Relaxed structures: P42/nmc ZrO2(100) on P21/m ZrSe3(001)

1 cell of ZrO2(100) on 1 of ZrSe3(001), with [010] along [010]; the film is strained by +4.6% and +4.2% in the plane and −2.9% along its normal. The learned potential PET-MAD placed the film on the substrate, for up to three pairs of terminations. DFT then relaxed up to 6 Å on each side of the interface, with the rest of the substrate held and the rest of the film rigid, and the same atoms of each slab alone.

The interface (22 O, 18 Se and 17 Zr atoms), relaxed in r2SCAN+rVV10:
57
Lattice="3.761 0 0 0 5.4177 0 0 0 60.48" pbc="T T F"
Se 0.942 5.232 7.536
Se 0.933 2.155 7.561
Zr 2.818 0.978 9.182
Se 2.821 3.69 10.169
Se 0.939 0.977 11.164
Zr 0.94 3.688 12.15
Se 2.821 2.49 13.755
Se 2.821 4.844 13.812
Se 0.94 1.056 16.991
Se 0.94 3.41 17.049
Zr 2.821 2.211 18.653
Se 2.821 4.924 19.625
Se 0.94 2.209 20.642
Zr 0.94 4.922 21.614
Se 2.821 3.724 23.219
Se 2.821 0.66 23.276
Se 0.94 2.29 26.455
Se 0.94 4.644 26.513
Zr 2.821 3.445 28.117
Se 2.821 0.732 29.091
Se 0.941 3.429 30.104
Zr 0.942 0.709 31.078
Se 2.821 1.904 32.709
Se 2.821 4.963 32.697
O 0.762 3.329 35.4
O 1.115 0.786 35.46
Zr 3.055 1.772 35.696
Zr 1.068 4.569 36.941
O 2.974 0.245 37.144
O 2.734 2.982 37.225
O 0.889 3.881 38.9
O 1.045 1.161 39.048
Zr 2.957 2.016 39.038
O 2.875 0.421 40.673
O 2.875 3.132 40.674
Zr 0.995 4.891 40.676
O 0.994 1.142 42.421
Zr 2.874 2.089 42.422
O 0.993 3.848 42.423
O 2.875 0.421 44.166
O 2.875 3.132 44.167
Zr 0.995 4.891 44.169
O 0.994 1.142 45.914
Zr 2.874 2.089 45.915
O 0.993 3.848 45.916
O 2.875 0.421 47.66
O 2.875 3.132 47.66
Zr 0.995 4.891 47.662
O 0.985 1.168 49.252
Zr 2.86 2.011 49.278
O 1.012 3.863 49.447
O 2.855 0.127 51.226
O 2.9 2.903 51.15
Zr 0.988 4.384 51.477
Zr 2.833 1.594 52.643
O 1.042 3.011 52.94
O 0.97 0.535 52.953

The strained slab of P42/nmc ZrO2(100) alone (22 O and 11 Zr atoms), relaxed in r2SCAN+rVV10:
33
Lattice="3.761 0 0 0 5.4177 0 0 0 30.72" pbc="T T F"
O 1.152 0.765 6.618
O 0.681 3.312 6.596
Zr 3.072 1.716 6.874
Zr 1.099 4.526 8.12
O 3.004 0.187 8.314
O 2.671 2.884 8.41
O 0.848 3.825 10.069
O 1.056 1.092 10.225
Zr 2.977 1.949 10.218
O 2.867 0.355 11.852
O 2.867 3.066 11.852
Zr 0.987 4.825 11.854
O 0.987 1.076 13.6
Zr 2.866 2.023 13.6
O 0.985 3.782 13.601
O 2.867 0.355 15.345
O 2.867 3.066 15.345
Zr 0.987 4.825 15.347
O 0.987 1.076 17.093
Zr 2.866 2.023 17.093
O 0.985 3.782 17.094
O 2.867 0.355 18.838
O 2.867 3.066 18.838
Zr 0.987 4.825 18.84
O 0.977 1.102 20.43
Zr 2.852 1.945 20.456
O 1.005 3.797 20.625
O 2.892 2.837 22.329
O 2.847 0.061 22.404
Zr 0.98 4.318 22.655
Zr 2.825 1.528 23.821
O 0.962 0.469 24.131
O 1.034 2.945 24.118
